Relaxed structures: Cs2TiF6

In Cs2TiF6, one Ti atom in 4 was replaced by V or Sb. All runs used one cell of 36 atoms, in which the atoms and the lattice relaxed.

Cs2TiF6 (Fm-3m), relaxed in r2SCAN:
{"group": "Fm-3m", "cell": {"a": 9.034}, "sites": [["Cs", "8c", 0.25, 0.25, 0.25], ["F", "24e", 0, 0, 0.2074], ["Ti", "4a", 0, 0, 0]]}

Cs2TiF6 (Fm-3m), relaxed in r2SCAN+D3(BJ):
{"group": "Fm-3m", "cell": {"a": 8.96}, "sites": [["Cs", "8c", 0.25, 0.25, 0.25], ["F", "24e", 0, 0, 0.209], ["Ti", "4a", 0, 0, 0]]}

V substituting for Ti in Cs2TiF6 (Fm-3m), 1 in 4, spin-polarized, relaxed in r2SCAN:
{"group": "Pm-3m", "cell": {"a": 9.022}, "sites": [["Cs", "8g", 0.2494, 0.2494, 0.2494], ["F", "6e", 0, 0, 0.2049], ["F", "6f", 0.2076, 0.5, 0.5], ["F", "12h", 0, 0.2923, 0.5], ["Ti", "3c", 0, 0.5, 0.5], ["V", "1a", 0, 0, 0]]}

V substituting for Ti in Cs2TiF6 (Fm-3m), 1 in 4, spin-polarized, relaxed in PBEsol:
{"group": "Pm-3m", "cell": {"a": 8.98}, "sites": [["Cs", "8g", 0.2494, 0.2494, 0.2494], ["F", "6e", 0, 0, 0.2057], ["F", "6f", 0.2084, 0.5, 0.5], ["F", "12h", 0, 0.2914, 0.5], ["Ti", "3c", 0, 0.5, 0.5], ["V", "1a", 0, 0, 0]]}

V substituting for Ti in Cs2TiF6 (Fm-3m), 1 in 4, spin-polarized, relaxed in r2SCAN+D3(BJ):
{"group": "Pm-3m", "cell": {"a": 8.949}, "sites": [["Cs", "8g", 0.2494, 0.2494, 0.2494], ["F", "6e", 0, 0, 0.2064], ["F", "6f", 0.2092, 0.5, 0.5], ["F", "12h", 0, 0.2907, 0.5], ["Ti", "3c", 0, 0.5, 0.5], ["V", "1a", 0, 0, 0]]}

Sb substituting for Ti in Cs2TiF6 (Fm-3m), 1 in 4, spin-polarized, relaxed in r2SCAN:
{"group": "Pm-3m", "cell": {"a": 9.089}, "sites": [["Cs", "8g", 0.2528, 0.2528, 0.2528], ["F", "6e", 0, 0, 0.2242], ["F", "6f", 0.2067, 0.5, 0.5], ["F", "12h", 0, 0.294, 0.5], ["Sb", "1a", 0, 0, 0], ["Ti", "3c", 0, 0.5, 0.5]]}

Sb substituting for Ti in Cs2TiF6 (Fm-3m), 1 in 4, spin-polarized, relaxed in PBEsol:
{"group": "Pm-3m", "cell": {"a": 9.054}, "sites": [["Cs", "8g", 0.2531, 0.2531, 0.2531], ["F", "6e", 0, 0, 0.2257], ["F", "6f", 0.2074, 0.5, 0.5], ["F", "12h", 0, 0.2934, 0.5], ["Sb", "1a", 0, 0, 0], ["Ti", "3c", 0, 0.5, 0.5]]}

Sb substituting for Ti in Cs2TiF6 (Fm-3m), 1 in 4, spin-polarized, relaxed in r2SCAN+D3(BJ):
{"group": "Pm-3m", "cell": {"a": 9.012}, "sites": [["Cs", "8g", 0.2528, 0.2528, 0.2528], ["F", "6e", 0, 0, 0.226], ["F", "6f", 0.2083, 0.5, 0.5], ["F", "12h", 0, 0.2924, 0.5], ["Sb", "1a", 0, 0, 0], ["Ti", "3c", 0, 0.5, 0.5]]}
